Relaxed structures: Pm-3m KMgH3(100) on Pm-3m BaSnO3(100)

2 cells of KMgH3(100) on 2 of BaSnO3(100), with [01-1] along [011]; the film is strained by +3.8% and +3.8% in the plane and −1.6% along its normal. The learned potential PET-MAD placed the film on the substrate, for up to three pairs of terminations. DFT then relaxed up to 6 Å on each side of the interface, with the rest of the substrate held and the rest of the film rigid, and the same atoms of each slab alone.

The interface (10 Ba, 30 H, 10 K, 10 Mg, 30 O and 10 Sn atoms), relaxed in r2SCAN+rVV10:
100
Lattice="4.1233 4.1233 0 -4.1233 4.1233 0 0 0 53.76" pbc="T T F"
O 2.059 2.06 6.907
O 2.059 6.183 6.907
Ba -4.122 4.122 7.031
Ba 0.001 4.122 7.031
Sn -2.063 6.183 8.946
Sn 2.061 6.183 8.946
O 0 2.06 8.967
O -2.061 4.122 8.968
O 2.062 4.122 8.968
O 0 6.183 8.967
O -2.063 2.062 11.017
O 2.061 2.062 11.017
Ba -0.003 4.12 11.046
Ba 4.121 4.12 11.046
Sn -2.062 2.062 13.08
O 0 2.062 13.08
Sn 2.062 2.062 13.08
O -2.062 4.123 13.08
O 2.062 4.123 13.08
O 0 6.185 13.08
Ba 0 0 15.142
O -2.062 2.062 15.142
O 2.062 2.062 15.142
Ba 0 4.123 15.142
Sn -2.062 2.062 17.203
O 0 2.062 17.203
Sn 2.062 2.062 17.203
O -2.062 4.123 17.203
O 2.062 4.123 17.203
O 0 6.185 17.203
Ba 0 0 19.265
O -2.062 2.062 19.265
O 2.062 2.062 19.265
Ba 0 4.123 19.265
Sn -2.062 2.062 21.301
O 0.005 2.062 21.322
Sn 2.062 2.062 21.337
O -2.064 4.128 21.322
O 2.064 4.119 21.322
O -0.004 6.185 21.322
O -2.062 2.062 23.324
Ba 0 0 23.44
O 2.062 2.062 23.433
Ba 0 4.123 23.388
Sn -2.062 2.062 25.316
O -0.033 2.1 25.431
O -2.023 4.09 25.431
O 2.023 4.156 25.431
O 0.033 6.147 25.431
Sn 2.062 2.062 25.502
H 2.062 2.062 27.324
K 0 4.123 27.272
H -0.045 2.102 29.301
Mg 2.061 2.061 29.296
H -2.022 4.079 29.301
H 2.021 4.167 29.301
H 0.043 6.145 29.301
Mg 2.061 6.185 29.472
H 2.061 2.062 31.25
K 4.122 4.123 31.211
H -2.062 2.062 31.33
K -0.001 4.123 31.26
Mg -2.062 2.062 33.233
H -0.001 2.062 33.233
Mg 2.061 2.062 33.233
H -2.062 4.123 33.233
H 2.061 4.123 33.233
H -0.001 6.185 33.233
K -0.001 0 35.188
H -2.062 2.062 35.188
H 2.061 2.062 35.188
K -0.001 4.123 35.188
Mg -2.062 2.062 37.143
H -0.001 2.062 37.143
Mg 2.061 2.062 37.143
H -2.062 4.123 37.143
H 2.061 4.123 37.143
H -0.001 6.185 37.143
K -0.001 0 39.098
H -2.062 2.062 39.098
H 2.061 2.062 39.098
K -0.001 4.123 39.098
Mg -2.062 2.062 41.053
H -0.001 2.062 41.053
Mg 2.061 2.062 41.053
H -2.062 4.123 41.053
H 2.061 4.123 41.053
H -0.001 6.185 41.053
H 2.056 2.062 42.922
K 0 8.244 43.012
K -0.003 4.12 43.073
H 2.059 6.185 43.066
Mg -2.062 6.182 44.761
H 0.089 2.005 44.975
H 2.118 4.032 44.97
H -2.118 4.211 44.97
H -0.097 6.241 44.972
Mg 2.061 6.178 45.101
K 0.001 8.243 46.855
H 2.054 6.177 46.954

The strained slab of Pm-3m KMgH3(100) alone (30 H, 10 K and 10 Mg atoms), relaxed in r2SCAN+rVV10:
50
Lattice="4.1233 4.1233 0 -4.1233 4.1233 0 0 0 33.6" pbc="T T F"
H 2.056 2.057 6.976
K 0 4.122 7.074
Mg -2.063 6.183 8.835
H -0.09 2.118 8.954
H -2.005 4.035 8.955
H 2.004 4.21 8.956
H 0.088 6.127 8.953
Mg 2.061 6.184 9.183
H 2.061 2.061 10.865
K -0.001 4.122 10.931
K 4.122 4.122 10.867
H 2.059 6.186 11.018
Mg -2.062 2.062 12.889
H 0 2.062 12.889
Mg 2.061 2.062 12.889
H -2.062 4.124 12.889
H 2.061 4.124 12.889
H 0 6.186 12.889
K 0 0.001 14.845
H -2.062 2.062 14.845
H 2.061 2.062 14.845
K 0 4.124 14.845
Mg -2.062 2.062 16.8
H 0 2.062 16.8
Mg 2.061 2.062 16.8
H -2.062 4.124 16.8
H 2.061 4.124 16.8
H 0 6.186 16.8
K 0 0.001 18.755
H -2.062 2.062 18.755
H 2.061 2.062 18.755
K 0 4.124 18.755
Mg -2.062 2.062 20.71
H 0 2.062 20.71
Mg 2.061 2.062 20.71
H -2.062 4.124 20.71
H 2.061 4.124 20.71
H 0 6.186 20.71
H 2.057 2.063 22.579
K -0.003 4.121 22.729
H 2.059 6.185 22.722
K 0 8.245 22.668
Mg -2.062 6.182 24.417
H 0.09 2.006 24.632
H 2.118 4.032 24.627
H -2.117 4.211 24.627
H -0.097 6.242 24.628
Mg 2.062 6.179 24.757
K 0.001 8.244 26.511
H 2.054 6.178 26.61

The interface (10 Ba, 30 H, 10 K, 10 Mg, 30 O and 10 Sn atoms), relaxed in r2SCAN+rVV10:
100
Lattice="4.1233 4.1233 0 -4.1233 4.1233 0 0 0 53.76" pbc="T T F"
O -0.001 2.059 6.548
O -2.059 4.122 6.548
O 2.064 4.122 6.548
O -0.001 6.182 6.548
Sn 2.06 2.06 6.566
Sn 2.06 6.184 6.566
Ba -0.002 4.12 8.539
Ba -0.002 8.243 8.539
O -2.062 6.184 8.592
O 2.062 6.184 8.592
O 0.001 2.061 10.648
O -2.059 4.122 10.649
O 2.064 4.122 10.649
O 0.001 6.184 10.648
Sn -2.061 6.183 10.654
Sn 2.062 6.183 10.654
Ba 0 0 12.709
O -2.062 2.062 12.709
O 2.062 2.062 12.709
Ba 0 4.123 12.709
Sn -2.062 2.062 14.771
O 0 2.062 14.771
Sn 2.062 2.062 14.771
O -2.062 4.123 14.771
O 2.062 4.123 14.771
O 0 6.185 14.771
Ba 0 0 16.832
O -2.062 2.062 16.832
O 2.062 2.062 16.832
Ba 0 4.123 16.832
Sn -2.062 2.062 18.894
O 0 2.062 18.894
Sn 2.062 2.062 18.894
O -2.062 4.123 18.894
O 2.062 4.123 18.894
O 0 6.185 18.894
Ba 0 0.002 20.934
O -2.06 2.062 20.948
Ba 0 4.125 20.923
O 2.061 2.064 20.956
Sn -2.062 2.065 23.024
O -0.007 2.08 23
Sn 2.062 2.064 23.025
O -2.056 4.12 22.995
O 2.056 4.133 23
O 0.007 6.172 22.995
Ba 0.001 4.129 24.886
Ba -0.002 0.007 24.965
O -2.058 6.186 25.041
O -2.064 2.068 25.092
H -0.001 0.052 27.655
K -2.06 2.11 27.694
Mg 0.004 0.057 29.5
H -0.047 2.205 29.599
H -1.976 4.133 29.6
H 1.979 4.231 29.602
H 0.051 6.16 29.604
Mg 0.001 4.183 29.825
H 0.003 0.061 31.517
K 2.064 2.122 31.508
K -2.059 2.122 31.57
H 0.001 4.183 31.661
Mg 0.002 0.061 33.538
H 0.002 2.122 33.538
H -2.059 4.184 33.538
Mg 0.002 4.184 33.538
H 2.064 4.184 33.538
H 0.002 6.246 33.538
H 0.002 0.061 35.493
K -2.059 2.122 35.493
K 2.064 2.122 35.493
H 0.002 4.184 35.493
Mg 0.002 0.061 37.448
H 0.002 2.122 37.448
H -2.059 4.184 37.448
Mg 0.002 4.184 37.448
H 2.064 4.184 37.448
H 0.002 6.246 37.448
H 0.002 0.061 39.403
K -2.059 2.122 39.403
K 2.064 2.122 39.403
H 0.002 4.184 39.403
Mg 0.002 0.061 41.358
H 0.002 2.122 41.358
H -2.059 4.184 41.358
Mg 0.002 4.184 41.358
H 2.064 4.184 41.358
H 0.002 6.246 41.358
H -0.002 0.061 43.227
K 2.065 2.119 43.317
K -2.062 2.119 43.377
H 0 4.184 43.37
Mg 0.003 0.057 45.066
H 0.059 2.031 45.275
H 2.154 4.127 45.28
H -2.156 4.24 45.277
H -0.053 6.333 45.275
Mg 0.003 4.178 45.406
K 2.066 2.119 47.16
H -0.005 4.176 47.259
